Relaxed point defects in Tb4Pb2C (I4/mmm)

Each is one defect in a periodic cell, named by the atoms that it adds and removes. Nearby atoms may have rearranged, and its site needn't be the most stable one. Unless it was free, the lattice is the bulk crystal's, which may come from another functional.

One interstitial C atom (C11Pb20Tb40), relaxed in r2SCAN with the lattice free:
71
Lattice="-9.6508 4.8254 0 -4.8254 -9.6508 0 0 -0.0001 16.2093" pbc="T T T"
Pb -12.074 -2.428 2.133
Pb -7.252 -7.256 2.279
Pb -7.245 -2.425 2.279
Pb -2.426 -2.424 2.279
Pb -7.246 2.394 2.279
Tb -9.656 -4.842 2.544
Tb -4.841 -4.839 2.544
Tb -9.66 -0.01 2.544
Tb -0.012 -0.02 2.544
Tb -4.836 -0.015 2.553
Tb -12.074 -2.428 5.203
Tb -7.225 -7.27 5.531
Tb -2.441 -2.451 5.531
Tb -7.272 -2.41 5.531
Tb -7.231 2.421 5.531
Pb -9.636 -4.857 5.766
Pb -4.862 -4.824 5.766
Pb -9.645 0.011 5.766
Pb -4.836 -0.015 5.791
Pb -0.027 -0.041 5.766
C -12.074 -2.428 7.403
C -7.23 -7.259 8.086
Tb -4.809 -7.252 8.086
Tb -12.075 -4.814 8.086
Tb -7.249 -4.84 8.086
Tb -9.688 -2.429 8.086
C -7.267 -2.422 8.086
Tb -4.847 -2.437 8.086
C -2.429 -2.446 8.086
Tb -12.073 -0.042 8.086
Tb -7.258 -0.004 8.086
Tb -2.414 -0.026 8.086
Tb -9.661 2.398 8.086
C -7.243 2.416 8.086
Tb -4.825 2.407 8.086
C -12.074 -2.428 8.769
Pb -9.636 -4.857 10.406
Pb -4.862 -4.824 10.406
Pb -9.645 0.011 10.406
Pb -4.836 -0.015 10.38
Pb -0.027 -0.041 10.406
Tb -7.225 -7.27 10.64
Tb -2.441 -2.451 10.64
Tb -7.272 -2.41 10.64
Tb -7.231 2.421 10.64
Tb -12.074 -2.428 10.969
Tb -9.656 -4.842 13.628
Tb -4.841 -4.839 13.628
Tb -9.66 -0.01 13.628
Tb -4.836 -0.015 13.619
Tb -0.012 -0.02 13.628
Pb -7.252 -7.256 13.893
Pb -7.245 -2.425 13.893
Pb -2.426 -2.424 13.893
Pb -7.246 2.394 13.893
Pb -12.074 -2.428 14.039
Tb -4.855 -7.255 16.191
Tb -12.073 -4.859 16.191
C -9.658 -4.844 16.191
Tb -7.249 -4.84 16.191
C -4.839 -4.837 16.191
Tb -2.425 -4.822 16.191
Tb -9.643 -2.426 16.191
Tb -4.844 -2.425 16.191
C -9.658 -0.012 16.191
Tb -7.246 -0.007 16.191
C -4.836 -0.015 16.191
Tb -2.426 -0.023 16.191
C -0.014 -0.018 16.191
Tb -9.661 2.398 16.191
Tb -4.828 2.395 16.191
